Relaxed structures: I4/mmm BaO2(001) on Fd-3m Si(110)

3 cells of BaO2(001) on 2 of Si(110), with [100] along [1-10]; the film is strained by +1.3% and −4.5% in the plane and +0.9% along its normal. The learned potential PET-MAD placed the film on the substrate, for up to three pairs of terminations. DFT then relaxed up to 6 Å on each side of the interface, with the rest of the substrate held and the rest of the film rigid, and the same atoms of each slab alone.

The interface (18 Ba, 4 H, 36 O and 48 Si atoms), relaxed in r2SCAN+rVV10:
106
Lattice="3.8403 0 0 0 10.862 0 0 0 57.6" pbc="T T F"
H 0.008 2.223 6.972
H 1.932 4.58 6.972
H 0.008 7.654 6.972
H 1.932 10.011 6.972
Si 1.927 0.02 8.187
Si 0.008 1.355 8.188
Si 1.927 5.451 8.187
Si 0.008 6.786 8.188
Si 0.006 2.723 10.088
Si 1.927 4.077 10.086
Si 0.006 8.154 10.088
Si 1.927 9.508 10.086
Si 1.922 0.004 12.002
Si 0.004 1.359 12
Si 1.922 5.435 12.002
Si 0.004 6.79 12
Si 0 2.716 13.915
Si 1.92 4.073 13.915
Si 0 8.146 13.915
Si 1.92 9.504 13.915
Si 1.92 0 15.835
Si 0 1.358 15.835
Si 1.92 5.431 15.835
Si 0 6.789 15.835
Si 0 2.716 17.755
Si 1.92 4.073 17.755
Si 0 8.146 17.755
Si 1.92 9.504 17.755
Si 1.92 0 19.675
Si 0 1.358 19.675
Si 1.92 5.431 19.675
Si 0 6.789 19.675
Si 0 2.716 21.595
Si 1.92 4.073 21.595
Si 0 8.146 21.595
Si 1.92 9.504 21.595
Si 1.92 0 23.515
Si 0 1.358 23.515
Si 1.92 5.431 23.515
Si 0 6.789 23.515
Si 3.838 2.794 25.376
Si 1.918 9.429 25.399
Si 1.918 4.143 25.494
Si 3.838 8.069 25.487
Si 1.916 0.087 27.185
Si 3.836 1.415 27.223
Si 3.837 6.743 27.463
Si 1.917 5.332 27.582
Si 1.914 9.502 28.951
Si 3.834 2.337 29.367
Si 1.914 3.755 29.449
Si 3.834 8.236 29.376
O 3.833 1.064 30.344
O 3.83 7.492 30.76
O 1.911 4.714 30.858
O 1.907 3.721 31.982
Ba 3.832 5.774 32.677
Ba 3.824 1.786 32.833
Ba 3.801 9.188 32.873
O 1.901 0.205 33.371
O 1.905 7.355 33.435
O 3.819 2.067 35.406
O 3.82 5.448 35.395
O 3.818 9.221 35.411
Ba 1.899 7.384 36.031
Ba 1.898 0.136 36.065
Ba 1.899 3.779 36.311
O 3.819 1.954 36.88
O 3.819 5.575 36.88
O 3.819 9.196 36.88
O 1.899 0.144 38.825
O 1.899 3.765 38.825
O 1.899 7.385 38.825
Ba 3.819 1.955 39.571
Ba 3.819 5.575 39.571
Ba 3.819 9.196 39.571
O 1.899 0.144 40.317
O 1.899 3.765 40.317
O 1.899 7.385 40.317
O 3.819 1.954 42.263
O 3.819 5.575 42.263
O 3.819 9.196 42.263
Ba 1.899 0.144 43.009
Ba 1.899 3.765 43.009
Ba 1.899 7.386 43.009
O 3.819 1.954 43.755
O 3.819 5.575 43.755
O 3.819 9.196 43.755
O 1.899 0.144 45.7
O 1.899 3.765 45.7
O 1.899 7.385 45.7
Ba 3.816 1.95 46.434
Ba 3.816 5.57 46.434
Ba 3.816 9.191 46.434
O 1.898 0.146 47.18
O 1.898 3.766 47.18
O 1.898 7.387 47.18
O 3.815 1.947 49.105
O 3.815 5.568 49.105
O 3.815 9.188 49.105
Ba 1.895 0.132 49.84
Ba 1.895 3.752 49.84
Ba 1.895 7.373 49.84
O 3.817 1.946 50.598
O 3.817 5.566 50.598
O 3.817 9.187 50.598

The strained slab of I4/mmm BaO2(001) alone (18 Ba and 36 O atoms), relaxed in r2SCAN+rVV10:
54
Lattice="3.8403 0 0 0 10.862 0 0 0 32" pbc="T T F"
O 1.891 0.146 6.679
O 1.891 3.767 6.679
O 1.891 7.388 6.679
Ba 3.811 1.956 7.449
Ba 3.811 5.577 7.449
Ba 3.811 9.197 7.449
O 1.891 0.147 8.17
O 1.891 3.767 8.17
O 1.891 7.388 8.17
O 3.812 1.962 10.111
O 3.812 5.582 10.111
O 3.812 9.203 10.111
Ba 1.892 0.15 10.849
Ba 1.892 3.771 10.849
Ba 1.892 7.392 10.849
O 3.813 1.962 11.59
O 3.813 5.583 11.59
O 3.813 9.203 11.59
O 1.893 0.152 13.536
O 1.893 3.772 13.536
O 1.893 7.393 13.536
Ba 3.812 1.962 14.282
Ba 3.812 5.583 14.282
Ba 3.812 9.203 14.282
O 1.893 0.152 15.028
O 1.893 3.772 15.028
O 1.893 7.393 15.028
O 3.813 1.962 16.973
O 3.813 5.583 16.973
O 3.813 9.203 16.973
Ba 1.892 0.152 17.719
Ba 1.892 3.772 17.719
Ba 1.892 7.393 17.719
O 3.813 1.962 18.465
O 3.813 5.583 18.465
O 3.813 9.203 18.465
O 1.893 0.152 20.41
O 1.893 3.772 20.41
O 1.893 7.393 20.41
Ba 3.809 1.957 21.144
Ba 3.809 5.578 21.144
Ba 3.809 9.199 21.144
O 1.891 0.153 21.89
O 1.891 3.774 21.89
O 1.891 7.395 21.89
O 3.809 1.955 23.815
O 3.809 5.575 23.815
O 3.809 9.196 23.815
Ba 1.889 0.139 24.55
Ba 1.889 3.76 24.55
Ba 1.889 7.381 24.55
O 3.81 1.953 25.308
O 3.81 5.574 25.308
O 3.81 9.195 25.308
